Relaxed structures from a DFT study of these cases, among others:
- the reaction Al(acac)* + F* + Hacac(g) → Al(acac)2* + HF(g) at a top Al atom (originally bonded to 4 F and 2 O) on amorphous AlOF
- the reaction Al(acac)2* + F* → Al vacancy + AlF(acac)2(g) at a top Al atom (originally bonded to 4 F and 2 O) on amorphous AlOF
- the reaction Al* + 3 F* → Al vacancy + AlF3(g) at a top Al atom (originally bonded to 4 F and 2 O) on amorphous AlOF
- the reaction Al* + 3 F* + 2 Hacac(g) → Al vacancy + AlF(acac)2(g) + 2 HF(g) at a top Al atom (originally bonded to 4 F and 2 O) on amorphous AlOF
- the vacancy left by removing a top Al atom (originally bonded to 4 F and 2 O) and 3 F on amorphous AlOF
- the reaction Al(acac)* + F* + Sn(acac)2(g) → Al(acac)2* + SnF(acac)(g) at a top Al atom (originally bonded to 4 F and 2 O) on amorphous AlOF
- the reaction Al* + 3 F* + 2 Sn(acac)2(g) → Al vacancy + AlF(acac)2(g) + 2 SnF(acac)(g) at a top Al atom (originally bonded to 4 F and 2 O) on amorphous AlOF
- a top Al atom (originally bonded to 4 F and 2 O) carrying 1 acac (the surface has 1 F fewer) on amorphous AlOF

They can include metastable forms and reference structures, such as a clean host or a free molecule. Learned potentials proposed many of the starting structures, and made any amorphous part.

A slab (Al36C10F34H14O40), relaxed in r2SCAN+rVV10 with the first 50 atoms held:
134
Lattice="11.8 0 0 0 11.8 0 0 0 30" pbc="T T F"
F 10.697 7.894 6
F 9.956 0.698 6.312
F 0.081 10.541 6.388
F 7.578 2.884 6.626
F 10.168 3.12 6.922
Al 11.182 9.065 7.038
F 0.736 4.896 7.112
F 4.406 11.67 7.09
F 0.494 1.266 7.216
F 5.581 4.692 7.21
Al 8.903 1.732 7.39
Al 10.992 11.716 7.613
F 3.149 5.864 7.743
O 7.801 0.434 7.751
O 10.007 10.14 7.834
Al 11.315 3.894 7.93
F 7.989 8.231 7.868
F 2.638 10.022 7.952
Al 6.657 3.512 8.078
O 0.449 8.503 8.326
O 5.63 2.116 8.474
Al 1.987 4.706 8.517
Al 3.735 11.307 8.586
O 10.121 1.186 8.706
Al 4.669 5.369 8.722
Al 6.506 0.613 8.793
F 8.25 3.054 8.789
O 0.904 3.211 8.783
F 10.396 4.955 8.819
Al 1.187 1.349 8.881
O 0.516 11.398 8.9
O 2.969 1.115 9.017
O 3.532 3.892 8.958
O 5.281 7.063 9.12
Al 8.951 9.459 9.069
Al 6.886 7.761 9.151
Al 1.305 9.852 9.228
F 1.041 6.029 9.378
O 5.343 11.234 9.398
Al 4.187 2.355 9.492
O 6.14 4.533 9.494
Al 11.675 7.544 9.806
O 9.956 8.141 9.762
O 7.263 9.385 9.835
O 7.86 6.577 10.014
F 2.766 10.49 10.148
Al 9.255 0.782 10.188
F 3.42 5.972 10.242
F 9.342 10.8 10.253
O 7.462 0.971 10.381
F 0.724 1.417 10.595
O 0.817 8.831 10.689
Al 6.999 5.245 10.914
Al 4.473 7.201 10.933
Al 5.966 10.32 10.858
O 4.921 2.051 11.066
O 10.976 6.382 11.113
Al 9.272 7.105 11.076
O 5.056 8.845 11.173
Al 6.677 2.113 11.497
F 2.354 3.344 11.485
O 9.948 1.197 11.684
F 11.722 3.456 11.744
O 5.545 5.946 11.712
O 7.489 3.658 11.826
O 4.647 11.102 12.01
F 2.598 1.032 12.156
Al 1.056 2.085 12.154
Al 11.638 5.171 12.153
O 3.24 7.738 12.233
F 7.163 10.627 12.211
O 8.11 5.939 12.354
Al 0.69 9.309 12.365
Al 3.816 9.529 12.395
O 9.178 8.157 12.51
Al 4.474 1 12.556
O 11.024 10.185 12.68
Al 10.565 0.094 12.832
O 6.295 1.189 12.949
O 1.418 5.363 12.852
O 2.139 10.18 12.909
Al 2.778 4.082 13.058
F 10.269 4.832 13.139
O 0.402 0.773 13.199
F 0.755 7.796 13.208
F 4.038 2.83 13.333
Al 8.324 4.441 13.316
Al 5.4 5.824 13.453
Al 2.359 6.796 13.45
Al 8.017 7.316 13.612
F 1.57 2.948 13.728
O 3.72 5.429 13.659
Al 9.541 9.518 13.702
Al 7.368 11.788 13.714
O 9.099 11.338 13.768
Al 1.889 11.679 13.84
O 6.238 7.248 13.986
F 4.601 9.231 13.99
F 3.593 0.443 14.141
O 6.429 4.444 14.239
O 8.993 3.178 14.392
O 7.981 8.877 14.497
O 8.615 5.884 14.73
F 6.327 10.756 14.674
Al 6.208 8.92 14.789
F 10.576 8.976 14.93
O 7.397 1.259 15.139
F 2.447 7.247 15.053
H 11.291 1.99 15.357
F 1.439 11.448 15.418
C 9.643 3.297 15.489
C 6.153 4.216 15.546
H 9.782 1.189 15.759
C 10.373 2.084 15.949
H 4.647 5.738 15.866
C 9.212 5.719 15.887
C 6.603 1.663 16.013
C 9.716 4.48 16.247
H 6.278 6.244 16.245
C 6.261 3.043 16.251
C 5.597 5.393 16.292
H 9.968 7.653 16.265
F 5.868 8.689 16.404
H 4.994 0.37 16.454
C 9.335 6.903 16.759
C 5.938 0.674 16.922
H 8.359 7.383 16.881
H 10.659 2.141 16.996
H 6.541 11.576 17.037
H 5.855 3.166 17.246
H 10.234 4.423 17.192
H 5.408 5.151 17.333
H 9.751 6.642 17.728
H 5.697 1.108 17.89
